Relaxed structures: Im-3m Cr(110) on Ia-3 La2O3(110)

8 cells of Cr(110) on 1 of La2O3(110), with [1-1-1] along [1-1-1]; the film is strained by −4.0% and −4.0% in the plane and +4.4% along its normal. The learned potential PET-MAD placed the film on the substrate, for up to three pairs of terminations. DFT then relaxed up to 6 Å on each side of the interface, with the rest of the substrate held and the rest of the film rigid, and the same atoms of each slab alone.

The strained slab of Im-3m Cr(110) alone (Cr96), relaxed in r2SCAN+rVV10:
96
Lattice="9.8162 0 0 -3.2721 9.2548 0 0 0 24" pbc="T T F"
Cr 1.246 1.711 6.716
Cr 3.7 1.711 6.716
Cr 6.154 1.711 6.716
Cr 8.608 1.711 6.716
Cr 0.428 4.025 6.716
Cr 2.882 4.025 6.716
Cr 5.336 4.025 6.716
Cr 7.79 4.025 6.716
Cr -0.39 6.339 6.716
Cr 2.064 6.339 6.716
Cr 4.518 6.339 6.716
Cr 6.972 6.339 6.716
Cr -1.208 8.652 6.716
Cr 1.246 8.652 6.716
Cr 3.7 8.652 6.716
Cr 6.154 8.652 6.716
Cr 0.428 0.554 8.839
Cr 2.882 0.554 8.839
Cr 5.336 0.554 8.839
Cr 7.79 0.554 8.839
Cr -0.39 2.868 8.839
Cr 2.064 2.868 8.839
Cr 4.518 2.868 8.839
Cr 6.972 2.868 8.839
Cr -1.208 5.182 8.839
Cr 1.246 5.182 8.839
Cr 3.7 5.182 8.839
Cr 6.154 5.182 8.839
Cr -2.026 7.495 8.839
Cr 0.428 7.495 8.839
Cr 2.882 7.495 8.839
Cr 5.336 7.495 8.839
Cr 1.246 1.711 10.961
Cr 3.7 1.711 10.961
Cr 6.154 1.711 10.961
Cr 8.608 1.711 10.961
Cr 0.428 4.025 10.961
Cr 2.882 4.025 10.961
Cr 5.336 4.025 10.961
Cr 7.79 4.025 10.961
Cr -0.39 6.338 10.961
Cr 2.064 6.338 10.961
Cr 4.518 6.338 10.961
Cr 6.972 6.338 10.961
Cr -1.208 8.652 10.961
Cr 1.246 8.652 10.961
Cr 3.7 8.652 10.961
Cr 6.154 8.652 10.961
Cr 0.428 0.554 13.089
Cr 2.882 0.554 13.089
Cr 5.336 0.554 13.089
Cr 7.79 0.554 13.089
Cr -0.39 2.868 13.089
Cr 2.064 2.868 13.089
Cr 4.518 2.868 13.089
Cr 6.972 2.868 13.089
Cr -1.208 5.181 13.089
Cr 1.246 5.181 13.089
Cr 3.7 5.181 13.089
Cr 6.154 5.181 13.089
Cr -2.026 7.495 13.089
Cr 0.428 7.495 13.089
Cr 2.882 7.495 13.089
Cr 5.336 7.495 13.089
Cr 1.246 1.711 15.266
Cr 3.7 1.711 15.266
Cr 6.154 1.711 15.266
Cr 8.608 1.711 15.266
Cr 0.428 4.025 15.266
Cr 2.882 4.025 15.266
Cr 5.336 4.025 15.266
Cr 7.79 4.025 15.266
Cr -0.39 6.338 15.266
Cr 2.064 6.338 15.266
Cr 4.518 6.338 15.266
Cr 6.972 6.338 15.266
Cr -1.208 8.652 15.266
Cr 1.246 8.652 15.266
Cr 3.7 8.652 15.266
Cr 6.154 8.652 15.266
Cr 0.428 0.554 17.444
Cr 2.882 0.554 17.444
Cr 5.336 0.554 17.444
Cr 7.79 0.554 17.444
Cr -0.39 2.868 17.444
Cr 2.064 2.868 17.444
Cr 4.518 2.868 17.444
Cr 6.972 2.868 17.444
Cr -1.208 5.181 17.444
Cr 1.246 5.181 17.444
Cr 3.7 5.181 17.444
Cr 6.154 5.181 17.444
Cr -2.026 7.495 17.444
Cr 0.428 7.495 17.444
Cr 2.882 7.495 17.444
Cr 5.336 7.495 17.444
